Relaxed structures from a DFT study of SiClF2 adsorbed on Si-terminated Mo5Si3(110)

They can include metastable forms and reference structures, such as a clean host or a free molecule. Learned potentials proposed many of the starting structures, and made any amorphous part.

A slab (ClF2Mo30Si25), relaxed in rev-vdW-DF2 with the first 21 atoms held:
58
Lattice="10.0396 0 0 -0.743 10.012 0 0 0 22.5" pbc="T T F"
Si 9.141 0.834 6
Si 7.344 2.503 6
Si 5.547 4.172 6
Si 3.75 5.84 6
Si 1.953 7.509 6
Si 0.156 9.178 6
Mo 6.842 0.161 7.01
Mo 1.4 1.508 7.01
Mo 3.248 3.498 7.01
Mo 7.846 4.845 7.01
Mo -0.346 6.835 7.01
Mo 4.251 8.183 7.01
Si 4.121 0.834 7.129
Si 0.527 4.172 7.129
Si 6.973 7.509 7.129
Mo 8.93 2.409 8.058
Mo 5.758 2.597 8.058
Mo 5.335 5.746 8.058
Mo 2.164 5.935 8.058
Mo 1.741 9.083 8.058
Mo 8.61 9.272 8.058
Mo 4.998 0.007 9.424
Si 0.768 0.839 9.378
Si 7.466 0.837 9.376
Mo 3.232 1.649 9.425
Mo 1.404 3.351 9.426
Si 3.874 4.172 9.377
Si 7.23 4.184 9.41
Si 0.266 7.494 9.384
Si 3.631 7.5 9.378
Mo 6.088 8.324 9.422
Mo -0.363 4.99 9.454
Mo 7.855 6.682 9.455
Mo 8.918 2.445 10.748
Mo 5.74 2.578 10.694
Mo 5.374 5.735 10.749
Mo 2.135 5.921 10.718
Mo 1.736 9.079 10.709
Mo 8.596 9.248 10.717
Mo 6.818 0.107 11.713
Mo 1.393 1.52 11.733
Mo 3.2 3.47 11.717
Mo 4.261 8.172 11.73
Si 4.112 0.823 11.832
Si 0.525 4.173 11.827
Si 6.968 7.507 11.821
Mo 7.818 4.804 11.941
Mo -0.328 6.872 11.883
Si 9.119 0.821 12.726
Si 3.738 5.816 12.728
Si 7.261 2.402 12.752
Si 5.462 4.087 12.758
Si 2.001 7.514 12.751
Si 0.168 9.23 12.753
Si 9.27 6.689 14.298
Cl 8.051 4.912 14.593
F 8.349 7.777 15.057
F 0.407 6.41 15.365

A slab (ClF2Mo30Si25), relaxed in rev-vdW-DF2 with the first 21 atoms held:
58
Lattice="10.0396 0 0 -0.743 10.012 0 0 0 22.5" pbc="T T F"
Si 9.141 0.834 6
Si 7.344 2.503 6
Si 5.547 4.172 6
Si 3.75 5.84 6
Si 1.953 7.509 6
Si 0.156 9.178 6
Mo 6.842 0.161 7.01
Mo 1.4 1.508 7.01
Mo 3.248 3.498 7.01
Mo 7.846 4.845 7.01
Mo -0.346 6.835 7.01
Mo 4.251 8.183 7.01
Si 4.121 0.834 7.129
Si 0.527 4.172 7.129
Si 6.973 7.509 7.129
Mo 8.93 2.409 8.058
Mo 5.758 2.597 8.058
Mo 5.335 5.746 8.058
Mo 2.164 5.935 8.058
Mo 1.741 9.083 8.058
Mo 8.61 9.272 8.058
Mo 4.999 0.013 9.422
Si 0.786 0.845 9.411
Si 7.47 0.833 9.376
Si 3.86 4.157 9.384
Si 7.225 4.165 9.378
Mo -0.357 4.986 9.426
Mo 7.851 6.683 9.425
Si 0.279 7.51 9.377
Si 3.617 7.513 9.378
Mo 6.083 8.322 9.424
Mo 3.231 1.654 9.456
Mo 1.409 3.345 9.454
Mo 8.967 2.4 10.748
Mo 5.735 2.582 10.717
Mo 5.331 5.741 10.71
Mo 2.152 5.905 10.718
Mo 1.728 9.121 10.749
Mo 8.592 9.252 10.694
Mo 6.791 0.132 11.713
Mo 7.858 4.839 11.733
Mo -0.37 6.786 11.717
Mo 4.24 8.192 11.731
Si 4.12 0.83 11.821
Si 0.528 4.17 11.827
Si 6.962 7.499 11.832
Mo 1.36 1.478 11.942
Mo 3.283 3.519 11.884
Si 7.333 2.48 12.725
Si 1.929 7.496 12.728
Si 9.046 0.744 12.752
Si 5.597 4.187 12.754
Si 3.751 5.89 12.751
Si 0.077 9.087 12.758
Si 3.132 3.066 14.299
Cl 1.445 1.727 14.593
F 4.284 2.225 15.058
F 2.772 4.221 15.366

A slab (ClF2Mo30Si25), relaxed in rev-vdW-DF2 with the first 21 atoms held:
58
Lattice="10.0396 0 0 -0.743 10.012 0 0 0 22.5" pbc="T T F"
Si 9.141 0.834 6
Si 7.344 2.503 6
Si 5.547 4.172 6
Si 3.75 5.84 6
Si 1.953 7.509 6
Si 0.156 9.178 6
Mo 6.842 0.161 7.01
Mo 1.4 1.508 7.01
Mo 3.248 3.498 7.01
Mo 7.846 4.845 7.01
Mo -0.346 6.835 7.01
Mo 4.251 8.183 7.01
Si 4.121 0.834 7.129
Si 0.527 4.172 7.129
Si 6.973 7.509 7.129
Mo 8.93 2.409 8.058
Mo 5.758 2.597 8.058
Mo 5.335 5.746 8.058
Mo 2.164 5.935 8.058
Mo 1.741 9.083 8.058
Mo 8.61 9.272 8.058
Mo 5 0.012 9.421
Si 0.78 0.839 9.399
Si 7.468 0.833 9.377
Mo 3.233 1.654 9.449
Si 3.863 4.16 9.381
Si 7.226 4.165 9.379
Mo -0.357 4.987 9.424
Mo 7.849 6.683 9.428
Si 0.278 7.509 9.378
Si 3.618 7.515 9.378
Mo 6.083 8.321 9.428
Mo 1.41 3.347 9.45
Mo 8.962 2.401 10.745
Mo 5.734 2.586 10.719
Mo 5.332 5.743 10.715
Mo 2.155 5.909 10.717
Mo 1.731 9.116 10.746
Mo 8.584 9.244 10.705
Mo 6.805 0.134 11.719
Mo 7.85 4.835 11.736
Mo -0.369 6.798 11.721
Mo 4.241 8.185 11.734
Si 4.135 0.821 11.815
Si 0.516 4.183 11.819
Si 6.961 7.496 11.844
Mo 1.379 1.489 11.86
Mo 3.261 3.507 11.865
Si 7.33 2.477 12.733
Si 1.928 7.494 12.733
Si 9.08 0.761 12.764
Si 5.58 4.174 12.756
Si 3.746 5.872 12.76
Si 0.089 9.115 12.766
Si 2.79 2.922 14.23
F 1.58 1.762 14.253
F 2.154 4.032 15.21
Cl 4.248 1.999 15.401

A slab (ClF2Mo30Si25), relaxed in rev-vdW-DF2 with the first 21 atoms held:
58
Lattice="10.0396 0 0 -0.743 10.012 0 0 0 22.5" pbc="T T F"
Si 9.141 0.834 6
Si 7.344 2.503 6
Si 5.547 4.172 6
Si 3.75 5.84 6
Si 1.953 7.509 6
Si 0.156 9.178 6
Mo 6.842 0.161 7.01
Mo 1.4 1.508 7.01
Mo 3.248 3.498 7.01
Mo 7.846 4.845 7.01
Mo -0.346 6.835 7.01
Mo 4.251 8.183 7.01
Si 4.121 0.834 7.129
Si 0.527 4.172 7.129
Si 6.973 7.509 7.129
Mo 8.93 2.409 8.058
Mo 5.758 2.597 8.058
Mo 5.335 5.746 8.058
Mo 2.164 5.935 8.058
Mo 1.741 9.083 8.058
Mo 8.61 9.272 8.058
Mo 4.998 0.008 9.428
Si 0.766 0.84 9.378
Si 7.467 0.834 9.378
Mo 3.232 1.647 9.428
Mo 1.406 3.35 9.421
Si 3.874 4.17 9.377
Si 7.226 4.177 9.399
Mo -0.361 4.991 9.449
Si 0.269 7.498 9.38
Si 3.631 7.502 9.379
Mo 6.088 8.325 9.424
Mo 7.855 6.684 9.45
Mo 8.919 2.442 10.746
Mo 5.733 2.569 10.705
Mo 5.368 5.738 10.745
Mo 2.14 5.923 10.72
Mo 1.738 9.081 10.716
Mo 8.601 9.246 10.718
Mo 6.819 0.122 11.721
Mo 1.39 1.511 11.733
Mo 3.211 3.471 11.719
Mo 4.257 8.173 11.736
Si 4.11 0.822 11.844
Si 0.541 4.159 11.815
Si 6.962 7.52 11.819
Mo 7.824 4.827 11.861
Mo -0.333 6.844 11.865
Si 9.116 0.819 12.733
Si 3.736 5.814 12.733
Si 7.278 2.44 12.766
Si 5.485 4.098 12.764
Si 1.986 7.512 12.757
Si 0.152 9.209 12.76
Si 9.239 6.257 14.231
F 8.028 5.098 14.253
F 8.603 7.366 15.213
Cl 0.658 5.333 15.399

A slab (ClF2Mo30Si25), relaxed in rev-vdW-DF2 with the first 21 atoms held:
58
Lattice="10.0396 0 0 -0.743 10.012 0 0 0 22.5" pbc="T T F"
Si 9.141 0.834 6
Si 7.344 2.503 6
Si 5.547 4.172 6
Si 3.75 5.84 6
Si 1.953 7.509 6
Si 0.156 9.178 6
Mo 6.842 0.161 7.01
Mo 1.4 1.508 7.01
Mo 3.248 3.498 7.01
Mo 7.846 4.845 7.01
Mo -0.346 6.835 7.01
Mo 4.251 8.183 7.01
Si 4.121 0.834 7.129
Si 0.527 4.172 7.129
Si 6.973 7.509 7.129
Mo 8.93 2.409 8.058
Mo 5.758 2.597 8.058
Mo 5.335 5.746 8.058
Mo 2.164 5.935 8.058
Mo 1.741 9.083 8.058
Mo 8.61 9.272 8.058
Mo 4.998 0.013 9.426
Si 0.785 0.847 9.411
Si 7.469 0.834 9.377
Si 3.86 4.157 9.384
Si 7.225 4.163 9.378
Mo -0.357 4.986 9.422
Mo 7.85 6.682 9.424
Si 0.278 7.511 9.376
Si 3.619 7.513 9.378
Mo 6.084 8.324 9.425
Mo 3.231 1.653 9.454
Mo 1.41 3.344 9.456
Mo 8.968 2.398 10.749
Mo 5.73 2.583 10.718
Mo 5.33 5.742 10.709
Mo 2.15 5.91 10.717
Mo 1.73 9.12 10.748
Mo 8.591 9.253 10.694
Mo 6.794 0.133 11.717
Mo 7.855 4.835 11.73
Mo -0.37 6.782 11.713
Mo 4.245 8.195 11.733
Si 4.119 0.835 11.826
Si 0.523 4.17 11.822
Si 6.963 7.498 11.832
Mo 1.373 1.467 11.942
Mo 3.267 3.534 11.884
Si 7.333 2.479 12.728
Si 1.931 7.496 12.725
Si 9.056 0.749 12.758
Si 5.596 4.177 12.751
Si 3.762 5.893 12.753
Si 0.073 9.076 12.752
Si 2.828 3.349 14.3
Cl 1.605 1.576 14.592
F 1.911 4.438 15.064
F 4.006 3.065 15.366
